Relaxed crystal structures

HgReO4 (P21/c), relaxed in r2SCAN+rVV10:
{"group": "P2_1/c", "cell": {"a": 5.578, "b": 4.962, "c": 14.988, "beta": 108.65}, "sites": [["Hg", "4e", 0.1059, 0.1732, 0.0623], ["Re", "4e", 0.3594, 0.1481, 0.3438], ["O", "4e", 0.1662, 0.0701, 0.2318], ["O", "4e", 0.2319, 0.0197, 0.4259], ["O", "4e", 0.337, 0.5195, 0.1388], ["O", "4e", 0.3884, 0.0084, 0.8591]]}

TlReO4 (I41/a), relaxed in HSE06+D3:
{"group": "I4_1/a", "origin": 2, "cell": {"a": 5.919, "c": 13.09}, "sites": [["Re", "4a", 0, 0.25, 0.125], ["Tl", "4b", 0, 0.25, 0.625], ["O", "16f", 0.118, 0.043, 0.2001]]}

HgNbO3 (P-3), relaxed in r2SCAN+rVV10:
{"group": "P-3", "cell": {"a": 5.287, "c": 7.46}, "sites": [["Hg", "2c", 0, 0, 0.1716], ["Nb", "2d", "1/3", "2/3", 0.5274], ["O", "6g", 0.3704, -0.0054, 0.3549]]}

HgNbO3 (I41/amd), relaxed in r2SCAN+rVV10:
{"group": "I4_1/amd", "origin": 1, "cell": {"a": 7.471, "c": 10.742}, "sites": [["Hg", "8e", 0, 0, 0.1156], ["Nb", "8d", 0, 0.25, 0.625], ["O", "8e", 0, 0, 0.3097], ["O", "16g", 0.3179, 0.3179, 0]]}

Hg2WO4 (C2/c), relaxed in r2SCAN+rVV10:
{"group": "C2/c", "cell": {"a": 8.705, "b": 11.452, "c": 4.907, "beta": 114.24}, "sites": [["Hg", "8f", 0.3608, 0.1091, 0.0187], ["W", "4e", 0, 0.0991, 0.25], ["O", "8f", 0.1452, 0.1952, 0.2028], ["O", "8f", 0.1323, -0.0495, 0.1494]]}

SrHgO2 (R-3m), relaxed in r2SCAN+rVV10:
{"group": "R-3m", "cell": {"a": 3.8, "c": 19.05}, "sites": [["Hg", "3a", 0, 0, 0], ["Sr", "3b", 0, 0, 0.5], ["O", "6c", 0, 0, 0.103]]}

HgReO4 (P-1), relaxed in r2SCAN+rVV10:
{"group": "P-1", "cell": {"a": 5.607, "b": 7.524, "c": 7.647, "alpha": 84.58, "beta": 109.35, "gamma": 137.78}, "sites": [["Hg", "2i", 0.3289, 0.2156, 0.1208], ["Re", "2i", 0.3935, 0.7502, 0.3086], ["O", "2i", 0.3325, 0.5591, 0.1496], ["O", "2i", 0.3685, 0.2136, 0.4605], ["O", "2i", 0.6623, 1.0665, 0.2604], ["O", "2i", -0.0482, 0.6032, 0.2835]]}

HgReO4 (R-3), relaxed in r2SCAN+rVV10:
{"group": "R-3", "cell": {"a": 5.817, "c": 22.955}, "sites": [["Hg", "6c", 0, 0, 0.0547], ["Re", "6c", 0, 0, 0.225], ["O", "6c", 0, 0, 0.1479], ["O", "18f", 0.0157, 0.4864, 0.9183]]}
